Relaxed structures: Cmcm FeAl6(001) on Pna21 ZnSiN2(100)

4 cells of FeAl6(001) on 3 of ZnSiN2(100), with [010] along [010]; the film is strained by +2.2% and −2.3% in the plane and +0.6% along its normal. The learned potential PET-MAD placed the film on the substrate, for up to three pairs of terminations. DFT then relaxed up to 6 Å on each side of the interface, with the rest of the substrate held and the rest of the film rigid, and the same atoms of each slab alone.

The interface (72 Al, 12 Fe, 84 N, 42 Si and 42 Zn atoms), relaxed in r2SCAN+rVV10:
252
Lattice="0 6.2443 0 -15.0559 0 0 0 0 44.8" pbc="T T F"
N -14.567 5.348 7.065
N -9.549 5.348 7.065
N -4.53 5.348 7.065
Zn -12.704 5.465 7.301
Zn -7.686 5.465 7.301
Zn -2.667 5.465 7.301
N -14.285 2.506 7.375
N -9.266 2.506 7.375
N -4.248 2.506 7.375
Si -12.671 2.41 7.625
Si -7.652 2.41 7.625
Si -2.633 2.41 7.625
N -11.76 3.793 7.843
N -6.741 3.793 7.843
N -1.723 3.793 7.843
Zn -10.039 0.754 7.893
Zn -5.02 0.754 7.893
Zn -0.002 0.754 7.893
Si -15.019 3.984 7.918
Si -10 3.984 7.918
Si -4.982 3.984 7.918
N -12.039 0.945 8.185
N -7.021 0.945 8.185
N -2.002 0.945 8.185
N -14.594 4.049 9.669
N -9.576 4.049 9.669
N -4.557 4.049 9.669
Si -12.56 0.767 9.886
Si -7.542 0.767 9.886
Si -2.523 0.767 9.886
Zn -12.567 3.928 9.869
Zn -7.548 3.928 9.869
Zn -2.53 3.928 9.869
N -14.28 0.621 9.95
N -9.261 0.621 9.95
N -4.242 0.621 9.95
N -11.767 5.623 10.523
N -6.748 5.623 10.523
N -1.73 5.623 10.523
Zn -15.044 2.342 10.648
Zn -10.026 2.342 10.648
Zn -5.007 2.342 10.648
Si -15.04 5.458 10.596
Si -10.021 5.458 10.596
Si -5.003 5.458 10.596
N -12.063 2.179 10.784
N -7.044 2.179 10.784
N -2.026 2.179 10.784
N -14.58 5.296 12.278
N -9.561 5.296 12.278
N -4.543 5.296 12.278
Zn -12.546 5.467 12.405
Zn -7.528 5.467 12.405
Zn -2.509 5.467 12.405
Si -12.55 2.341 12.462
Si -7.531 2.341 12.462
Si -2.513 2.341 12.462
N -14.285 2.505 12.55
N -9.267 2.505 12.55
N -4.248 2.505 12.55
N -11.776 3.739 13.133
N -6.757 3.739 13.133
N -1.739 3.739 13.133
Si -10.041 3.903 13.221
Si -5.022 3.903 13.221
Si -0.003 3.903 13.221
Zn -10.037 0.777 13.278
Zn -5.018 0.777 13.278
Zn 0 0.777 13.278
N -12.071 0.948 13.405
N -7.052 0.948 13.405
N -2.033 0.948 13.405
N -14.58 4.071 14.893
N -9.561 4.071 14.893
N -4.543 4.071 14.893
Zn -12.546 3.899 15.02
Zn -7.528 3.899 15.02
Zn -2.509 3.899 15.02
Si -12.55 0.781 15.076
Si -7.531 0.781 15.076
Si -2.513 0.781 15.076
N -14.285 0.617 15.165
N -9.267 0.617 15.165
N -4.248 0.617 15.165
N -11.776 5.627 15.747
N -6.757 5.627 15.747
N -1.739 5.627 15.747
Si -10.041 5.463 15.836
Si -5.022 5.463 15.836
Si -0.003 5.463 15.836
Zn -10.037 2.345 15.892
Zn -5.018 2.345 15.892
Zn 0 2.345 15.892
N -12.071 2.174 16.019
N -7.052 2.174 16.019
N -2.033 2.174 16.019
N -14.58 5.296 17.507
N -9.561 5.296 17.507
N -4.543 5.296 17.507
Zn -12.546 5.467 17.634
Zn -7.528 5.467 17.634
Zn -2.509 5.467 17.634
Si -12.55 2.341 17.691
Si -7.531 2.341 17.691
Si -2.513 2.341 17.691
N -14.285 2.505 17.779
N -9.267 2.505 17.779
N -4.248 2.505 17.779
N -11.776 3.739 18.362
N -6.757 3.739 18.362
N -1.739 3.739 18.362
Zn -10.037 0.777 18.507
Zn -5.018 0.777 18.507
Zn 0 0.777 18.507
Si -10.041 3.903 18.45
Si -5.022 3.903 18.45
Si -0.003 3.903 18.45
N -12.071 0.948 18.634
N -7.052 0.948 18.634
N -2.033 0.948 18.634
N -4.542 4.043 20.108
N -14.574 4.066 20.12
N -9.563 4.078 20.119
Zn -12.544 3.931 20.241
Zn -7.538 3.892 20.249
Zn -2.512 3.871 20.242
Si -12.547 0.81 20.32
Si -7.533 0.785 20.313
Si -2.509 0.759 20.304
N -14.284 0.612 20.415
N -9.27 0.641 20.379
N -4.248 0.6 20.378
Si -5.036 5.441 21.017
Si -10.036 5.485 21.046
N -6.768 5.614 20.974
N -1.737 5.591 20.958
N -11.775 5.651 20.989
Zn -5.025 2.318 21.112
Zn 0 2.345 21.122
Zn -10.029 2.352 21.14
Si -0.003 5.444 21.078
N -12.062 2.233 21.245
N -2.031 2.16 21.246
N -7.053 2.182 21.268
N -4.546 5.222 22.658
N -9.525 5.325 22.694
N -14.606 5.248 22.771
Zn -2.518 5.319 22.83
Si -2.516 2.192 22.924
Si -12.544 2.39 22.928
Zn -7.499 5.385 22.909
Zn -12.563 5.512 22.879
Si -7.514 2.277 22.965
N -4.252 2.405 22.998
N -14.284 2.505 22.978
N -9.256 2.48 23.042
N -6.711 3.638 23.742
N -1.774 3.604 23.725
N -11.741 3.801 23.692
Si -9.971 3.944 23.652
Si -4.963 3.851 23.651
Zn -5.015 0.636 23.753
Zn -0.005 0.7 23.779
N -2.071 0.754 23.751
N -7.054 0.857 23.832
N -12.087 0.991 23.807
Si -15.048 3.845 23.77
Zn -10.056 0.768 23.871
Al -12.829 0.903 25.523
Al -2.433 0.524 25.6
Al -7.521 0.754 25.627
Al -2.302 3.456 25.609
Al -11.726 4.504 25.607
Al -4.434 4.976 25.807
Al -6.739 3.684 25.86
Al -9.113 4.7 25.859
Al -0.197 1.657 26.032
Al -4.798 1.48 26.134
Al -14.163 3.989 26.299
Al -10.322 0.637 26.522
Fe -2.732 5.032 27.589
Fe -6.583 1.785 27.7
Al -11.735 2.819 27.706
Al -8.919 2.798 27.732
Al -0.392 6.006 27.819
Fe -13.99 1.811 27.938
Al -4.146 3.122 27.936
Al -12.631 5.971 27.87
Al -1.308 3.02 27.998
Fe -10.332 4.839 27.955
Al -5.363 5.932 28.006
Al -8.029 5.969 27.994
Al -2.837 0.856 28.736
Al -6.613 3.813 28.944
Al -14.036 3.844 29.046
Al -10.327 0.623 29.166
Al -0.324 1.528 30.001
Al -12.74 1.614 30.033
Al -7.848 1.607 30.009
Al -5.219 1.606 29.991
Al -11.621 4.635 30.031
Al -8.989 4.623 30.037
Al -4.08 4.788 30.025
Al -1.477 4.847 29.998
Al -10.293 2.463 30.889
Al -2.765 2.463 30.889
Al -14.057 5.585 30.889
Al -6.529 5.585 30.889
Al -11.67 0.256 32.185
Al -8.936 0.278 32.188
Al -4.142 0.256 32.185
Al -1.408 0.278 32.188
Fe -14.058 1.334 32.189
Fe -6.53 1.334 32.189
Al -12.7 3.4 32.188
Al -7.906 3.378 32.185
Al -5.172 3.4 32.188
Al -0.378 3.378 32.185
Fe -10.294 4.457 32.189
Fe -2.766 4.457 32.189
Al -10.3 2.48 33.487
Al -2.772 2.48 33.487
Al -14.064 5.602 33.487
Al -6.536 5.602 33.487
Al -12.744 1.575 34.36
Al -7.852 1.569 34.365
Al -5.216 1.575 34.36
Al -0.324 1.569 34.365
Al -11.616 4.691 34.365
Al -8.98 4.697 34.36
Al -4.088 4.691 34.365
Al -1.452 4.697 34.36
Al -10.301 0.666 35.215
Al -2.773 0.666 35.215
Al -14.065 3.788 35.215
Al -6.537 3.788 35.215
Fe -14.062 1.793 36.41
Fe -6.534 1.793 36.41
Fe -10.297 4.915 36.41
Fe -2.769 4.915 36.41
Al -11.68 2.832 36.643
Al -8.911 2.83 36.647
Al -4.152 2.832 36.643
Al -1.383 2.83 36.647
Al -12.675 5.952 36.647
Al -7.915 5.954 36.643
Al -5.147 5.952 36.647
Al -0.388 5.954 36.643
Al -10.291 0.578 37.83
Al -2.763 0.578 37.83
Al -14.055 3.701 37.83
Al -6.527 3.701 37.83

The strained slab of Cmcm FeAl6(001) alone (72 Al and 12 Fe atoms), relaxed in r2SCAN+rVV10:
84
Lattice="0 6.2443 0 -15.0559 0 0 0 0 25.6" pbc="T T F"
Al -12.882 1.316 6.738
Al -5.356 1.315 6.738
Al -7.935 1.576 6.671
Al -0.406 1.573 6.672
Al -9.12 4.435 6.738
Al -1.591 4.439 6.738
Al -11.699 4.696 6.671
Al -4.17 4.697 6.671
Al -10.333 0.665 7.37
Al -2.805 0.666 7.37
Al -14.097 3.787 7.37
Al -6.569 3.788 7.37
Al -11.752 2.821 8.761
Al -4.224 2.822 8.761
Al -7.988 5.944 8.76
Al -0.46 5.944 8.762
Al -8.94 2.803 8.912
Al -1.412 2.803 8.91
Al -12.704 5.925 8.91
Al -5.176 5.925 8.911
Fe -14.104 1.734 8.966
Fe -6.576 1.735 8.966
Fe -10.34 4.857 8.966
Fe -2.812 4.857 8.966
Al -10.341 0.652 10.085
Al -2.813 0.653 10.085
Al -14.105 3.775 10.085
Al -6.577 3.775 10.085
Al -7.858 1.472 11.058
Al -0.33 1.473 11.058
Al -12.77 1.561 11.067
Al -5.242 1.561 11.067
Al -11.622 4.595 11.058
Al -4.094 4.595 11.058
Al -9.006 4.684 11.067
Al -1.478 4.683 11.067
Al -10.296 2.383 11.95
Al -2.769 2.383 11.95
Al -14.06 5.505 11.95
Al -6.532 5.505 11.95
Al -11.674 0.176 13.246
Al -8.94 0.198 13.249
Al -4.146 0.176 13.246
Al -1.412 0.198 13.249
Fe -14.062 1.254 13.25
Fe -6.534 1.254 13.25
Al -12.704 3.32 13.249
Al -7.91 3.299 13.246
Al -5.176 3.32 13.249
Al -0.382 3.299 13.246
Fe -10.298 4.377 13.25
Fe -2.77 4.377 13.25
Al -10.304 2.4 14.549
Al -2.776 2.4 14.549
Al -14.068 5.522 14.549
Al -6.54 5.522 14.549
Al -12.748 1.494 15.421
Al -7.855 1.489 15.426
Al -5.22 1.494 15.421
Al -0.328 1.489 15.426
Al -11.619 4.611 15.426
Al -8.984 4.617 15.421
Al -4.091 4.611 15.426
Al -1.456 4.617 15.421
Al -10.305 0.586 16.276
Al -2.777 0.586 16.276
Al -14.069 3.708 16.276
Al -6.541 3.708 16.276
Fe -14.065 1.713 17.471
Fe -6.537 1.713 17.471
Fe -10.301 4.835 17.471
Fe -2.773 4.835 17.471
Al -11.683 2.752 17.704
Al -8.915 2.75 17.708
Al -4.155 2.752 17.704
Al -1.387 2.75 17.708
Al -12.679 5.872 17.708
Al -7.919 5.874 17.704
Al -5.151 5.872 17.708
Al -0.391 5.874 17.704
Al -10.295 0.498 18.891
Al -2.767 0.498 18.891
Al -14.059 3.621 18.891
Al -6.531 3.621 18.891

The interface (72 Al, 12 Fe, 84 N, 42 Si and 42 Zn atoms), relaxed in r2SCAN+rVV10:
252
Lattice="0 6.2443 0 -15.0559 0 0 0 0 43.2" pbc="T T F"
N -14.567 5.348 6.558
N -9.549 5.348 6.558
N -4.53 5.348 6.558
Zn -12.704 5.465 6.794
Zn -7.686 5.465 6.794
Zn -2.667 5.465 6.794
N -14.285 2.506 6.868
N -9.266 2.506 6.868
N -4.248 2.506 6.868
Si -12.671 2.41 7.118
Si -7.652 2.41 7.118
Si -2.633 2.41 7.118
N -11.76 3.793 7.336
N -6.741 3.793 7.336
N -1.723 3.793 7.336
Zn -10.039 0.754 7.386
Zn -5.02 0.754 7.386
Zn -0.002 0.754 7.386
Si -15.019 3.984 7.411
Si -10 3.984 7.411
Si -4.982 3.984 7.411
N -12.039 0.945 7.678
N -7.021 0.945 7.678
N -2.002 0.945 7.678
N -14.594 4.049 9.162
N -9.576 4.049 9.162
N -4.557 4.049 9.162
N -14.28 0.621 9.443
N -9.261 0.621 9.443
N -4.242 0.621 9.443
Si -12.56 0.767 9.379
Si -7.542 0.767 9.379
Si -2.523 0.767 9.379
Zn -12.567 3.928 9.362
Zn -7.548 3.928 9.362
Zn -2.53 3.928 9.362
N -11.767 5.623 10.016
N -6.748 5.623 10.016
N -1.73 5.623 10.016
Zn -15.044 2.342 10.14
Zn -10.026 2.342 10.14
Zn -5.007 2.342 10.14
Si -15.04 5.458 10.089
Si -10.021 5.458 10.089
Si -5.003 5.458 10.089
N -12.063 2.179 10.277
N -7.044 2.179 10.277
N -2.026 2.179 10.277
N -14.58 5.296 11.771
N -9.561 5.296 11.771
N -4.543 5.296 11.771
Zn -12.546 5.467 11.898
Zn -7.528 5.467 11.898
Zn -2.509 5.467 11.898
Si -12.55 2.341 11.955
Si -7.531 2.341 11.955
Si -2.513 2.341 11.955
N -14.285 2.505 12.043
N -9.267 2.505 12.043
N -4.248 2.505 12.043
N -11.776 3.739 12.626
N -6.757 3.739 12.626
N -1.739 3.739 12.626
Si -10.041 3.903 12.714
Si -5.022 3.903 12.714
Si -0.003 3.903 12.714
Zn -10.037 0.777 12.771
Zn -5.018 0.777 12.771
Zn 0 0.777 12.771
N -12.071 0.948 12.898
N -7.052 0.948 12.898
N -2.033 0.948 12.898
N -14.58 4.071 14.386
N -9.561 4.071 14.386
N -4.543 4.071 14.386
Zn -12.546 3.899 14.513
Zn -7.528 3.899 14.513
Zn -2.509 3.899 14.513
Si -12.55 0.781 14.569
Si -7.531 0.781 14.569
Si -2.513 0.781 14.569
N -14.285 0.617 14.658
N -9.267 0.617 14.658
N -4.248 0.617 14.658
N -11.776 5.627 15.24
N -6.757 5.627 15.24
N -1.739 5.627 15.24
Si -10.041 5.463 15.329
Si -5.022 5.463 15.329
Si -0.003 5.463 15.329
Zn -10.037 2.345 15.385
Zn -5.018 2.345 15.385
Zn 0 2.345 15.385
N -12.071 2.174 15.512
N -7.052 2.174 15.512
N -2.033 2.174 15.512
N -14.58 5.296 17
N -9.561 5.296 17
N -4.543 5.296 17
Zn -12.546 5.467 17.127
Zn -7.528 5.467 17.127
Zn -2.509 5.467 17.127
Si -12.55 2.341 17.183
Si -7.531 2.341 17.183
Si -2.513 2.341 17.183
N -14.285 2.505 17.272
N -9.267 2.505 17.272
N -4.248 2.505 17.272
N -11.776 3.739 17.855
N -6.757 3.739 17.855
N -1.739 3.739 17.855
Si -10.041 3.903 17.943
Si -5.022 3.903 17.943
Si -0.003 3.903 17.943
Zn -10.037 0.777 18
Zn -5.018 0.777 18
Zn 0 0.777 18
N -12.071 0.948 18.127
N -7.052 0.948 18.127
N -2.033 0.948 18.127
N -14.566 4.076 19.612
N -9.556 4.064 19.618
N -4.551 4.068 19.617
Zn -12.545 3.919 19.741
Zn -7.523 3.89 19.747
Zn -2.511 3.9 19.723
Si -12.538 0.795 19.809
Si -7.532 0.77 19.805
Si -2.517 0.775 19.778
N -14.271 0.624 19.877
N -9.266 0.611 19.887
N -4.257 0.612 19.869
N -1.726 5.622 20.417
Si -15.051 5.474 20.545
Si -5.033 5.468 20.541
N -11.768 5.636 20.5
N -6.771 5.613 20.498
Zn -10.028 2.338 20.604
Zn -5.019 2.334 20.597
Zn -0.021 2.342 20.57
Si -10.035 5.457 20.56
N -12.046 2.208 20.746
N -2.043 2.182 20.671
N -7.049 2.163 20.762
N -14.565 5.321 22.232
N -9.53 5.275 22.231
N -4.545 5.331 22.215
Zn -2.493 5.406 22.281
Si -12.545 2.347 22.417
Si -7.526 2.263 22.44
Si -2.493 2.32 22.357
N -14.28 2.491 22.427
Zn -7.499 5.408 22.438
Zn -12.555 5.489 22.411
N -9.268 2.447 22.502
N -4.237 2.459 22.465
N -1.735 3.723 22.965
Si -4.893 3.905 23.133
Si -0.042 3.888 23.096
N -2.035 0.884 23.176
N -6.668 3.651 23.166
N -11.737 3.753 23.189
Si -9.961 3.882 23.183
Zn -10.094 0.725 23.271
Zn -5.097 0.772 23.305
Zn -0.018 0.79 23.27
N -7.156 0.875 23.418
N -12.099 0.965 23.35
Al -2.667 0.447 24.817
Al -6.468 3.28 25.058
Al -11.862 3.958 25.134
Al -7.882 0.967 25.223
Al -12.587 1.075 25.17
Al -14.335 3.273 25.357
Al -8.91 3.921 25.548
Al -4.109 4.49 25.608
Al -10.325 5.983 25.812
Al -5.05 1.207 25.89
Al -1.421 4.671 25.942
Al -0.262 1.009 25.954
Al -10.44 2.131 26.64
Al -2.66 2.195 26.703
Al -13.768 5.349 26.713
Al -6.542 5.271 26.666
Fe -10.231 4.235 27.826
Al -7.894 3.026 27.935
Al -5.114 3.11 27.942
Al -8.806 0.049 27.996
Fe -6.482 1.016 27.999
Al -12.642 3.12 27.981
Al -0.321 3.138 27.967
Fe -2.737 4.179 28.001
Al -11.642 0.074 28.135
Fe -14.004 1.07 28.118
Al -4.101 6.206 28.056
Al -1.341 6.236 28.176
Al -10.244 2.246 29.268
Al -2.725 2.195 29.285
Al -14.004 5.319 29.322
Al -6.476 5.291 29.268
Al -8.928 4.459 30.132
Al -7.8 1.308 30.183
Al -5.181 1.322 30.173
Al -0.261 1.339 30.208
Al -12.693 1.364 30.214
Al -11.554 4.412 30.183
Al -4.041 4.409 30.188
Al -1.416 4.399 30.209
Al -10.257 0.437 31.085
Al -2.729 0.437 31.085
Al -14.021 3.559 31.085
Al -6.493 3.559 31.085
Fe -14.018 1.558 32.34
Fe -6.49 1.558 32.34
Fe -10.254 4.68 32.34
Fe -2.726 4.68 32.34
Al -11.631 2.62 32.388
Al -8.875 2.624 32.359
Al -4.103 2.62 32.388
Al -1.347 2.624 32.359
Al -12.639 5.746 32.359
Al -7.867 5.742 32.388
Al -5.111 5.746 32.359
Al -0.339 5.742 32.388
Al -10.255 0.418 33.724
Al -2.727 0.418 33.724
Al -14.019 3.54 33.724
Al -6.491 3.54 33.724
Al -12.718 1.274 34.52
Al -7.798 1.284 34.521
Al -5.19 1.274 34.52
Al -0.27 1.284 34.521
Al -11.562 4.406 34.521
Al -8.954 4.396 34.52
Al -4.034 4.406 34.521
Al -1.426 4.396 34.52
Al -10.257 2.143 35.645
Al -2.729 2.143 35.645
Al -14.021 5.265 35.645
Al -6.493 5.265 35.645
Fe -14.017 1.156 36.513
Fe -6.489 1.156 36.513
Fe -10.253 4.279 36.513
Fe -2.725 4.279 36.513
Al -12.489 3.045 36.8
Al -8.024 3.049 36.801
Al -4.96 3.045 36.8
Al -0.496 3.049 36.801
Al -11.788 6.171 36.801
Al -8.725 6.167 36.8
Al -4.26 6.171 36.801
Al -1.197 6.167 36.8

The strained slab of Cmcm FeAl6(001) alone (72 Al and 12 Fe atoms), relaxed in r2SCAN+rVV10:
84
Lattice="0 6.2443 0 -15.0559 0 0 0 0 25.6" pbc="T T F"
Al -6.469 3.564 6.508
Al -9.999 0.07 7.259
Al -2.944 0.074 7.251
Al -14.001 3.018 7.581
Al -12.513 0.947 7.857
Al -0.43 0.945 7.851
Al -7.776 1.478 7.94
Al -5.164 1.475 7.937
Al -8.781 4.1 7.864
Al -4.159 4.102 7.86
Al -11.604 4.325 7.956
Al -1.341 4.328 7.959
Al -6.47 5.272 8.675
Al -10.258 2.127 8.865
Al -2.683 2.127 8.864
Al -13.999 5.241 8.879
Fe -6.472 1 10.119
Fe -14 1.06 10.103
Fe -10.26 4.175 10.141
Fe -2.684 4.174 10.142
Al -8.803 6.192 10.059
Al -4.139 6.194 10.064
Al -12.609 3.088 10.2
Al -7.845 3.082 10.216
Al -5.098 3.083 10.206
Al -0.335 3.09 10.207
Al -11.582 6.235 10.235
Al -1.361 6.234 10.227
Al -6.468 5.244 11.344
Al -10.205 2.199 11.466
Al -2.732 2.198 11.465
Al -13.996 5.335 11.47
Al -7.784 1.244 12.324
Al -12.689 1.326 12.335
Al -5.166 1.264 12.32
Al -0.262 1.305 12.337
Al -11.55 4.41 12.343
Al -4.028 4.445 12.322
Al -1.4 4.431 12.34
Al -8.922 4.466 12.319
Al -10.247 0.421 13.231
Al -2.719 0.421 13.231
Al -14.011 3.543 13.231
Al -6.483 3.543 13.231
Fe -14.007 1.542 14.485
Fe -6.479 1.542 14.485
Al -11.621 2.604 14.534
Al -8.865 2.607 14.504
Al -4.093 2.604 14.534
Al -1.337 2.607 14.504
Fe -10.243 4.664 14.485
Fe -2.715 4.664 14.485
Al -12.629 5.73 14.504
Al -7.857 5.726 14.534
Al -5.101 5.73 14.504
Al -0.329 5.726 14.534
Al -10.245 0.402 15.87
Al -2.717 0.402 15.87
Al -14.009 3.524 15.87
Al -6.481 3.524 15.87
Al -12.708 1.258 16.665
Al -7.788 1.268 16.667
Al -5.18 1.258 16.665
Al -0.26 1.268 16.667
Al -11.552 4.39 16.667
Al -8.944 4.38 16.665
Al -4.024 4.39 16.667
Al -1.416 4.38 16.665
Al -10.247 2.127 17.79
Al -2.719 2.127 17.79
Al -14.011 5.249 17.79
Al -6.483 5.249 17.79
Fe -14.007 1.14 18.659
Fe -6.479 1.14 18.659
Fe -10.243 4.262 18.659
Fe -2.715 4.262 18.659
Al -12.478 3.029 18.945
Al -8.014 3.032 18.947
Al -4.95 3.029 18.945
Al -0.486 3.032 18.947
Al -11.778 6.154 18.947
Al -8.714 6.151 18.945
Al -4.25 6.154 18.947
Al -1.186 6.151 18.945

The interface (72 Al, 12 Fe, 84 N, 42 Si and 42 Zn atoms), relaxed in r2SCAN+rVV10:
252
Lattice="0 6.2443 0 -15.0559 0 0 0 0 44.8" pbc="T T F"
N -14.567 5.348 7.187
N -9.549 5.348 7.187
N -4.53 5.348 7.187
Zn -12.704 5.465 7.423
Zn -7.686 5.465 7.423
Zn -2.667 5.465 7.423
N -14.285 2.506 7.497
N -9.266 2.506 7.497
N -4.248 2.506 7.497
Si -12.671 2.41 7.746
Si -7.652 2.41 7.746
Si -2.633 2.41 7.746
Zn -10.039 0.754 8.015
Zn -5.02 0.754 8.015
Zn -0.002 0.754 8.015
N -11.76 3.793 7.965
N -6.741 3.793 7.965
N -1.723 3.793 7.965
Si -15.019 3.984 8.04
Si -10 3.984 8.04
Si -4.982 3.984 8.04
N -12.039 0.945 8.307
N -7.021 0.945 8.307
N -2.002 0.945 8.307
N -14.594 4.049 9.791
N -9.576 4.049 9.791
N -4.557 4.049 9.791
Si -12.56 0.767 10.008
Si -7.542 0.767 10.008
Si -2.523 0.767 10.008
Zn -12.567 3.928 9.991
Zn -7.548 3.928 9.991
Zn -2.53 3.928 9.991
N -14.28 0.621 10.072
N -9.261 0.621 10.072
N -4.242 0.621 10.072
N -11.767 5.623 10.645
N -6.748 5.623 10.645
N -1.73 5.623 10.645
Si -15.04 5.458 10.718
Si -10.021 5.458 10.718
Si -5.003 5.458 10.718
Zn -15.044 2.342 10.77
Zn -10.026 2.342 10.77
Zn -5.007 2.342 10.77
N -12.063 2.179 10.905
N -7.044 2.179 10.905
N -2.026 2.179 10.905
N -14.58 5.296 12.4
N -9.561 5.296 12.4
N -4.543 5.296 12.4
Zn -12.546 5.467 12.527
Zn -7.528 5.467 12.527
Zn -2.509 5.467 12.527
Si -12.55 2.341 12.584
Si -7.531 2.341 12.584
Si -2.513 2.341 12.584
N -14.285 2.505 12.672
N -9.267 2.505 12.672
N -4.248 2.505 12.672
N -11.776 3.739 13.255
N -6.757 3.739 13.255
N -1.739 3.739 13.255
Si -10.041 3.903 13.343
Si -5.022 3.903 13.343
Si -0.003 3.903 13.343
Zn -10.037 0.777 13.4
Zn -5.018 0.777 13.4
Zn 0 0.777 13.4
N -12.071 0.948 13.527
N -7.052 0.948 13.527
N -2.033 0.948 13.527
N -14.58 4.071 15.014
N -9.561 4.071 15.014
N -4.543 4.071 15.014
Zn -12.546 3.899 15.142
Zn -7.528 3.899 15.142
Zn -2.509 3.899 15.142
Si -12.55 0.781 15.198
Si -7.531 0.781 15.198
Si -2.513 0.781 15.198
N -14.285 0.617 15.287
N -9.267 0.617 15.287
N -4.248 0.617 15.287
N -11.776 5.627 15.869
N -6.757 5.627 15.869
N -1.739 5.627 15.869
Zn -10.037 2.345 16.014
Zn -5.018 2.345 16.014
Zn 0 2.345 16.014
Si -10.041 5.463 15.958
Si -5.022 5.463 15.958
Si -0.003 5.463 15.958
N -12.071 2.174 16.141
N -7.052 2.174 16.141
N -2.033 2.174 16.141
N -14.58 5.296 17.629
N -9.561 5.296 17.629
N -4.543 5.296 17.629
Si -12.55 2.341 17.812
Si -7.531 2.341 17.812
Si -2.513 2.341 17.812
Zn -12.546 5.467 17.756
Zn -7.528 5.467 17.756
Zn -2.509 5.467 17.756
N -14.285 2.505 17.901
N -9.267 2.505 17.901
N -4.248 2.505 17.901
N -11.776 3.739 18.484
N -6.757 3.739 18.484
N -1.739 3.739 18.484
Zn -10.037 0.777 18.629
Zn -5.018 0.777 18.629
Zn 0 0.777 18.629
Si -10.041 3.903 18.572
Si -5.022 3.903 18.572
Si -0.003 3.903 18.572
N -12.071 0.948 18.756
N -7.052 0.948 18.756
N -2.033 0.948 18.756
N -9.558 4.073 20.242
Zn -2.513 3.917 20.344
N -14.588 4.08 20.257
N -4.544 4.052 20.252
Si -12.559 0.794 20.419
Si -7.521 0.778 20.425
Si -2.527 0.788 20.428
Zn -12.553 3.909 20.361
Zn -7.534 3.878 20.363
N -14.301 0.647 20.51
N -9.258 0.631 20.496
N -4.261 0.61 20.555
N -11.78 5.635 21.067
N -6.763 5.603 21.081
N -1.743 5.629 21.085
Zn -10.056 2.342 21.218
Si -5.034 5.431 21.201
Si -10.048 5.484 21.156
Si -0.008 5.494 21.181
N -12.086 2.194 21.336
N -2.077 2.215 21.349
Zn -5.002 2.355 21.321
Zn -0.013 2.352 21.276
N -7.022 2.172 21.373
N -9.544 5.333 22.821
N -4.583 5.219 22.883
N -14.561 5.374 22.859
Zn -7.525 5.383 22.941
Zn -2.547 5.375 22.939
Si -7.501 2.249 23.048
Si -12.505 2.348 23.035
Si -2.558 2.307 23.025
Zn -12.515 5.427 22.972
N -9.237 2.458 23.09
N -14.256 2.507 23.186
N -4.291 2.505 23.318
N -11.715 3.736 23.637
N -1.706 3.683 23.722
Si -10.029 3.912 23.718
Si -14.996 3.967 23.742
N -2.093 0.857 23.805
Zn -5.049 0.685 23.881
Zn -9.982 0.789 23.915
N -7.021 0.82 23.91
N -12 0.916 23.856
N -6.846 3.668 23.878
Zn -0.089 0.857 24.121
Si -5.046 3.965 24.082
Al -2.889 0.669 25.434
Al -8.197 3.746 25.378
Al -12.377 0.496 25.556
Al -1.459 3.578 25.616
Al -7.241 0.387 25.7
Fe -4.501 4.841 26.434
Al -14.631 5.54 26.355
Al -10.753 3.028 26.557
Al -13.729 2.783 26.748
Al -9.844 5.969 26.693
Fe -1.066 1.546 26.921
Fe -8.593 1.855 26.926
Al -6.146 2.957 26.906
Fe -12.304 4.84 26.971
Al -3.442 2.796 27.073
Al -2.077 5.591 27.277
Al -4.933 0.609 27.529
Al -8.507 3.847 28.021
Al -12.229 0.609 28.102
Al -0.896 3.484 28.256
Al -14.73 1.238 28.914
Al -7.254 1.394 28.906
Al -6.147 4.814 28.905
Al -2.362 1.387 29.041
Al -9.866 1.598 28.967
Al -10.998 4.58 28.976
Al -13.63 4.699 28.975
Al -3.584 4.644 29.061
Al -4.854 2.319 29.745
Al -12.379 2.408 29.826
Al -1.06 5.436 29.888
Al -8.632 5.52 29.86
Al -13.709 0.156 31.161
Al -10.975 0.178 31.164
Al -6.181 0.156 31.161
Al -3.447 0.178 31.164
Fe -8.569 1.234 31.165
Fe -1.041 1.234 31.165
Al -14.739 3.3 31.164
Al -9.945 3.279 31.161
Al -7.211 3.3 31.164
Al -2.417 3.279 31.161
Fe -12.333 4.357 31.165
Fe -4.805 4.357 31.165
Al -12.333 2.361 32.46
Al -4.806 2.361 32.46
Al -8.569 5.484 32.46
Al -1.041 5.484 32.46
Al -14.797 1.493 33.331
Al -9.87 1.498 33.337
Al -7.269 1.493 33.331
Al -2.342 1.498 33.337
Al -13.634 4.62 33.337
Al -11.033 4.615 33.331
Al -6.106 4.62 33.337
Al -3.505 4.615 33.331
Al -12.332 0.627 34.314
Al -4.804 0.627 34.314
Al -8.568 3.749 34.314
Al -1.04 3.749 34.314
Fe -8.565 1.72 35.462
Fe -1.037 1.72 35.462
Al -13.717 2.787 35.498
Al -10.937 2.786 35.534
Al -6.19 2.787 35.498
Al -3.409 2.786 35.534
Fe -12.329 4.843 35.462
Fe -4.801 4.843 35.462
Al -14.701 5.908 35.534
Al -9.954 5.909 35.498
Al -7.173 5.908 35.534
Al -2.426 5.909 35.498
Al -12.329 0.643 37.012
Al -4.801 0.643 37.012
Al -8.565 3.765 37.012
Al -1.037 3.765 37.012
Al -14.771 1.444 37.674
Al -9.848 1.375 37.655
Al -7.243 1.444 37.674
Al -2.32 1.375 37.655
Al -13.612 4.497 37.655
Al -6.084 4.497 37.655
Al -11.007 4.566 37.674
Al -3.479 4.566 37.674
